Relaxed crystal structures

Hg6Cd30O32(PO4) (Cm), no spin, relaxed in r2SCAN:
{"group": "Cm", "cell": {"a": 17.793, "b": 10.214, "c": 11.662, "beta": 108.35}, "sites": [["P", "2a", 0.4242, 0, 0.5452], ["Hg", "2a", -0.0073, 0, -0.0113], ["Hg", "2a", 0.3344, 0, 0.0063], ["Hg", "2a", 0.6734, 0, 0.0122], ["Hg", "2a", 0.0056, 0, 0.4985], ["Hg", "2a", 0.2584, 0, 0.4246], ["Hg", "2a", 0.6581, 0, 0.5358], ["Cd", "2a", 0.1417, 0, 0.2078], ["Cd", "2a", 0.5016, 0, 0.2518], ["Cd", "2a", 0.8331, 0, 0.2503], ["Cd", "2a", 0.1683, 0, 0.7533], ["Cd", "2a", 0.5239, 0, 0.7942], ["Cd", "2a", 0.8339, 0, 0.7494], ["O", "2a", 0.0881, 0, 0.354], ["O", "2a", 0.4065, 0, 0.4055], ["O", "2a", 0.7499, 0, 0.3599], ["O", "2a", 0.0926, 0, 0.8774], ["O", "2a", 0.421, 0, 0.8629], ["O", "2a", 0.7546, 0, 0.8713], ["O", "2a", 0.2494, 0, 0.1463], ["O", "2a", 0.5778, 0, 0.1216], ["O", "2a", 0.9127, 0, 0.1277], ["O", "2a", 0.2379, 0, 0.6269], ["O", "2a", 0.5164, 0, 0.5985], ["O", "2a", 0.9181, 0, 0.6429], ["Cd", "4b", 0.1684, 0.1698, 0.0003], ["Cd", "4b", 0.4986, 0.1667, 0.0025], ["Cd", "4b", 0.8362, 0.1705, 0.0021], ["Cd", "4b", 0.1668, 0.184, 0.5108], ["Cd", "4b", 0.5059, 0.2121, 0.4902], ["Cd", "4b", 0.8295, 0.1535, 0.498], ["Cd", "4b", -0.0028, 0.1619, 0.2443], ["Cd", "4b", 0.3266, 0.1708, 0.2457], ["Cd", "4b", 0.6619, 0.1592, 0.2498], ["Cd", "4b", 0.0062, 0.1579, 0.7576], ["Cd", "4b", 0.3352, 0.154, 0.7525], ["Cd", "4b", 0.6803, 0.1678, 0.7621], ["O", "4b", 0.2443, 0.1993, 0.3798], ["O", "4b", 0.5713, 0.1773, 0.3592], ["O", "4b", 0.9034, 0.1821, 0.3664], ["O", "4b", 0.2533, 0.1663, 0.8832], ["O", "4b", 0.5839, 0.1797, 0.8727], ["O", "4b", 0.9186, 0.1787, 0.8746], ["O", "4b", 0.0829, 0.182, 0.1173], ["O", "4b", 0.4174, 0.1638, 0.1314], ["O", "4b", 0.7512, 0.1714, 0.1207], ["O", "4b", 0.094, 0.1937, 0.6462], ["O", "4b", 0.3958, 0.1267, 0.5897], ["O", "4b", 0.7686, 0.1882, 0.6399]]}

Hg6Cd30BO36 (Cm), no spin, relaxed in r2SCAN:
{"group": "Cm", "cell": {"a": 17.654, "b": 10.122, "c": 11.548, "beta": 108.39}, "sites": [["B", "2a", 0.434, 0, 0.5526], ["Hg", "2a", -0.0014, 0, -0.0039], ["Hg", "2a", 0.3342, 0, 0.0053], ["Hg", "2a", 0.6727, 0, 0.0068], ["Hg", "2a", 0.0008, 0, 0.5001], ["Hg", "2a", 0.2859, 0, 0.4707], ["Hg", "2a", 0.6617, 0, 0.5331], ["Cd", "2a", 0.1557, 0, 0.241], ["Cd", "2a", 0.4994, 0, 0.2579], ["Cd", "2a", 0.8306, 0, 0.2487], ["Cd", "2a", 0.1694, 0, 0.7577], ["Cd", "2a", 0.5171, 0, 0.7833], ["Cd", "2a", 0.837, 0, 0.7457], ["O", "2a", 0.0836, 0, 0.3815], ["O", "2a", 0.4117, 0, 0.4081], ["O", "2a", 0.7508, 0, 0.3678], ["O", "2a", 0.0911, 0, 0.8771], ["O", "2a", 0.4236, 0, 0.8742], ["O", "2a", 0.7551, 0, 0.867], ["O", "2a", 0.2487, 0, 0.1415], ["O", "2a", 0.5776, 0, 0.1255], ["O", "2a", 0.9127, 0, 0.127], ["O", "2a", 0.2422, 0, 0.6365], ["O", "2a", 0.522, 0, 0.5987], ["O", "2a", 0.9251, 0, 0.6298], ["Cd", "4b", 0.1701, 0.1663, 0.0058], ["Cd", "4b", 0.5005, 0.1684, 0.0055], ["Cd", "4b", 0.8353, 0.1692, 0.0003], ["Cd", "4b", 0.1643, 0.1797, 0.5033], ["Cd", "4b", 0.5033, 0.1926, 0.4928], ["Cd", "4b", 0.8292, 0.165, 0.4943], ["Cd", "4b", -0.0038, 0.1625, 0.2453], ["Cd", "4b", 0.3307, 0.1659, 0.2539], ["Cd", "4b", 0.6622, 0.158, 0.249], ["Cd", "4b", 0.0067, 0.1636, 0.7572], ["Cd", "4b", 0.3398, 0.1549, 0.7499], ["Cd", "4b", 0.6776, 0.1702, 0.756], ["O", "4b", 0.2389, 0.1851, 0.3646], ["O", "4b", 0.5736, 0.1789, 0.3617], ["O", "4b", 0.9094, 0.1705, 0.3719], ["O", "4b", 0.2532, 0.1693, 0.881], ["O", "4b", 0.5877, 0.1755, 0.8758], ["O", "4b", 0.9195, 0.1752, 0.8703], ["O", "4b", 0.0829, 0.1703, 0.1237], ["O", "4b", 0.4169, 0.1657, 0.1327], ["O", "4b", 0.752, 0.1711, 0.1246], ["O", "4b", 0.0895, 0.1796, 0.6376], ["O", "4b", 0.4051, 0.1242, 0.5947], ["O", "4b", 0.7677, 0.1876, 0.6353]]}
